Relaxed crystal structures

Sr2MnWO6 (P21/c), relaxed in PBE:
{"group": "P2_1/c", "cell": {"a": 5.697, "b": 5.726, "c": 9.849, "beta": 125.24}, "sites": [["Sr", "4e", 0.2544, 0.0294, 0.7494], ["Mn", "2a", 0, 0, 0], ["W", "2d", 0.5, 0, 0.5], ["O", "4e", 0.1987, 0.0141, 0.2632], ["O", "4e", 0.2645, 0.7046, 0.0327], ["O", "4e", 0.333, 0.2304, 0.035]]}

MnHfTaO6 (Fdd2), relaxed in PBE:
{"group": "Fdd2", "cell": {"a": 5.481, "b": 10.518, "c": 16.438}, "sites": [["Mn", "8a", 0, 0, 0], ["Hf", "8a", 0, 0, 0.333], ["Ta", "8a", 0, 0, 0.6665], ["O", "16b", 0.0043, 0.2173, 0.9969], ["O", "16b", 0.0018, 0.2041, 0.3315], ["O", "16b", 0.9898, 0.1966, 0.669]]}

MnHf(BO3)2 (R-3), relaxed in PBE:
{"group": "R-3", "cell": {"a": 4.847, "c": 15.569}, "sites": [["Mn", "3a", 0, 0, 0], ["Hf", "3b", 0, 0, 0.5], ["B", "6c", 0, 0, 0.2479], ["O", "18f", 0.2783, 0.9851, 0.2473]]}

Mn2Hf3Ta2O13 (C2/m), relaxed in PBE:
{"group": "C2/m", "cell": {"a": 11.034, "b": 3.991, "c": 14.354, "beta": 118.76}, "sites": [["Hf", "2a", 0, 0, 0], ["Hf", "4i", 0.8484, 0, 0.3911], ["Ta", "4i", 0.0709, 0, 0.2997], ["Mn", "4i", 0.7598, 0, 0.0844], ["O", "2b", 0, 0.5, 0], ["O", "4i", 0.2125, 0, 0.0551], ["O", "4i", 0.0292, 0, 0.1595], ["O", "4i", 0.8739, 0, 0.2568], ["O", "4i", 0.6204, 0, 0.3235], ["O", "4i", 0.2889, 0, 0.3756], ["O", "4i", 0.0658, 0, 0.4466]]}

Mn2Hf3Ta2O13 (C2/m), relaxed in PBE:
{"group": "C2/m", "cell": {"a": 10.969, "b": 3.96, "c": 12.92, "beta": 96.95}, "sites": [["Hf", "2a", 0, 0, 0], ["Hf", "4i", 0.8534, 0, 0.4579], ["Ta", "4i", 0.9772, 0, 0.2445], ["Mn", "4i", 0.691, 0, 0.1602], ["O", "2b", 0, 0.5, 0], ["O", "4i", 0.1177, 0, 0.1468], ["O", "4i", 0.8702, 0, 0.1119], ["O", "4i", 0.5122, 0, 0.2478], ["O", "4i", 0.8152, 0, 0.2976], ["O", "4i", 0.0279, 0, 0.4029], ["O", "4i", 0.312, 0, 0.4706]]}
